Relaxed structures: I-4 ZnGa2S4(100) on Cmcm Ta3N5(110)

1 cell of ZnGa2S4(100) on 1 of Ta3N5(110), with [010] along [1-10]; the film is strained by +3.7% and −0.6% in the plane and −1.3% along its normal. The learned potential PET-MAD placed the film on the substrate, for up to three pairs of terminations. DFT then relaxed up to 6 Å on each side of the interface, with the rest of the substrate held and the rest of the film rigid, and the same atoms of each slab alone.

The interface (14 Ga, 70 N, 28 S, 42 Ta and 7 Zn atoms), relaxed in r2SCAN+rVV10:
161
Lattice="5.4743 0 0 0 10.272 0 0 0 57.6" pbc="T T F"
N 0.017 5.902 7.067
N 0.022 9.509 7.069
N 0.725 2.568 7.371
Ta 0.86 7.705 7.603
Ta 1.366 0.642 7.789
Ta 1.364 4.5 7.788
N 2.422 6.398 7.911
N 2.427 9.009 7.906
N 3.302 1.212 8.27
N 3.303 3.927 8.266
Ta 4.069 5.758 8.547
Ta 4.071 9.65 8.548
Ta 4.644 2.568 8.823
N 5.16 7.705 9.095
N 0.367 0.751 9.357
N 0.366 4.384 9.356
N 3.914 5.898 10.661
N 3.913 9.512 10.661
N 4.569 2.568 10.917
Ta 4.955 7.702 11.121
Ta 0.092 0.607 11.349
Ta 0.092 4.526 11.349
N 0.919 6.36 11.702
N 0.922 9.046 11.702
N 1.83 1.224 11.969
N 1.83 3.912 11.969
Ta 2.659 5.753 12.283
Ta 2.659 9.655 12.283
Ta 3.265 2.568 12.512
N 3.649 7.704 12.657
N 4.333 0.757 12.916
N 4.333 4.379 12.916
N 2.53 5.893 14.304
N 2.53 9.515 14.304
N 3.214 2.568 14.563
Ta 3.597 7.704 14.708
Ta 4.203 0.617 14.938
Ta 4.203 4.519 14.938
N 5.033 6.36 15.251
N 5.033 9.048 15.251
N 0.459 1.224 15.592
N 0.459 3.912 15.592
Ta 1.289 5.753 15.906
Ta 1.289 9.655 15.906
Ta 1.895 2.568 16.135
N 2.278 7.704 16.28
N 2.962 0.757 16.539
N 2.962 4.379 16.539
N 1.159 5.893 17.928
N 1.159 9.515 17.928
N 1.843 2.568 18.187
Ta 2.226 7.704 18.332
Ta 2.832 0.617 18.561
Ta 2.832 4.519 18.561
N 3.662 6.36 18.875
N 3.662 9.048 18.875
N 4.563 1.224 19.216
N 4.563 3.912 19.216
Ta 5.392 5.753 19.529
Ta 5.392 9.655 19.529
Ta 0.524 2.568 19.759
N 0.907 7.704 19.904
N 1.591 0.757 20.163
N 1.591 4.379 20.163
N 5.263 5.893 21.551
N 5.263 9.515 21.551
N 0.472 2.568 21.81
Ta 0.856 7.704 21.955
Ta 1.462 0.617 22.184
Ta 1.462 4.519 22.184
N 2.291 6.36 22.498
N 2.291 9.048 22.498
N 3.192 1.224 22.839
N 3.192 3.912 22.839
Ta 4.021 5.753 23.153
Ta 4.021 9.655 23.153
Ta 4.627 2.568 23.382
N 5.011 7.704 23.527
N 0.221 0.757 23.786
N 0.221 4.379 23.786
N 3.892 5.893 25.175
N 3.892 9.515 25.175
N 4.576 2.568 25.433
Ta 4.959 7.704 25.579
Ta 0.091 0.617 25.808
Ta 0.091 4.519 25.808
N 0.91 6.359 26.128
N 0.912 9.047 26.161
N 1.829 1.219 26.42
N 1.833 3.903 26.386
Ta 2.641 5.723 26.738
Ta 2.661 9.665 26.789
Ta 3.271 2.542 26.962
N 3.579 7.702 27.129
N 4.34 0.8 27.441
N 4.337 4.32 27.421
N 2.469 5.778 28.743
N 2.588 9.581 28.818
N 3.067 2.598 29.017
Ta 3.564 7.677 29.173
Ta 4.231 4.521 29.45
N 5.049 6.304 29.414
Ta 4.244 0.65 29.546
N 4.987 9.036 29.811
N 0.558 1.174 30.053
N 0.359 3.88 30.229
Ta 1.314 5.804 30.284
Ta 1.294 9.523 30.334
Ta 1.997 2.554 30.565
N 2.107 7.618 30.55
N 3.162 1.051 31.225
N 2.801 4.421 31.218
S 4.943 6.634 32.204
S 1.331 9.573 32.692
Ga 3.405 5.152 32.939
Zn 3.382 0.284 33.127
Ga 0.5 7.792 33.76
S 4.666 3.837 34.376
S 2.132 6.399 34.538
S 1.946 1.65 34.574
S 4.495 9.246 34.813
Zn 0.599 5.152 35.788
Ga 0.555 0.315 35.872
Ga 3.345 2.784 35.909
S 4.712 6.614 37.09
S 1.916 9.156 37.06
S 4.759 1.615 37.254
S 1.971 3.966 37.267
Zn 3.331 0.179 38.436
Ga 3.331 5.36 38.434
Ga 0.593 7.903 38.434
S 1.923 1.544 39.718
S 4.687 4.002 39.681
S 2.001 6.677 39.755
S 4.712 9.137 39.796
Ga 0.594 0.224 41.039
Ga 3.33 2.767 41.039
Zn 0.594 5.315 41.041
S 4.66 6.68 42.323
S 1.95 9.138 42.286
S 4.738 1.541 42.36
S 1.974 4.001 42.402
Zn 3.331 0.179 43.646
Ga 3.331 5.36 43.644
Ga 0.593 7.903 43.644
S 1.937 1.554 44.924
S 4.686 3.978 44.862
S 1.996 6.664 44.969
S 4.724 9.153 45.008
Ga 3.353 2.755 46.247
Zn 0.582 5.255 46.216
Ga 0.624 0.242 46.253
S 1.871 9.121 47.537
S 4.747 1.549 47.586
S 1.994 3.986 47.628
S 4.789 6.669 47.557
Ga 3.008 5.797 48.517
Zn 3.65 10.038 48.607
Ga 0.56 7.973 49.125
S 1.951 6.587 50.229
S 4.734 9.237 50.334

The strained slab of I-4 ZnGa2S4(100) alone (14 Ga, 28 S and 7 Zn atoms), relaxed in r2SCAN+rVV10:
49
Lattice="5.4743 0 0 0 10.272 0 0 0 32" pbc="T T F"
S 1.966 9.114 6.697
S 4.752 6.46 6.814
Ga 0.67 7.848 7.902
Zn 3.062 9.896 8.427
Ga 3.693 5.673 8.522
S 4.708 3.855 9.411
S 1.962 1.417 9.456
S 1.915 6.537 9.482
S 4.837 8.994 9.507
Ga 0.609 0.117 10.788
Ga 3.355 2.624 10.793
Zn 0.653 5.12 10.823
S 1.98 9.023 12.034
S 4.771 1.427 12.12
S 4.708 6.531 12.069
S 2.02 3.841 12.182
Zn 3.373 0.049 13.396
Ga 3.373 5.23 13.393
Ga 0.635 7.772 13.394
S 4.729 3.872 14.641
S 1.965 1.414 14.678
S 2.042 6.547 14.714
S 4.754 9.007 14.756
Ga 0.636 0.094 15.998
Ga 3.372 2.636 15.999
Zn 0.636 5.185 16.001
S 1.992 9.008 17.246
S 4.78 1.411 17.319
S 4.702 6.55 17.283
S 2.017 3.871 17.361
Zn 3.373 0.049 18.606
Ga 3.373 5.23 18.604
Ga 0.635 7.772 18.604
S 4.728 3.848 19.821
S 1.979 1.424 19.884
S 2.038 6.533 19.929
S 4.766 9.023 19.968
Ga 0.666 0.112 21.213
Ga 3.395 2.625 21.207
Zn 0.624 5.125 21.175
S 4.789 1.418 22.545
S 4.831 6.539 22.517
S 1.913 8.991 22.497
S 2.036 3.856 22.587
Ga 3.05 5.667 23.476
Zn 3.692 9.907 23.567
Ga 0.602 7.843 24.085
S 1.993 6.457 25.189
S 4.776 9.107 25.294
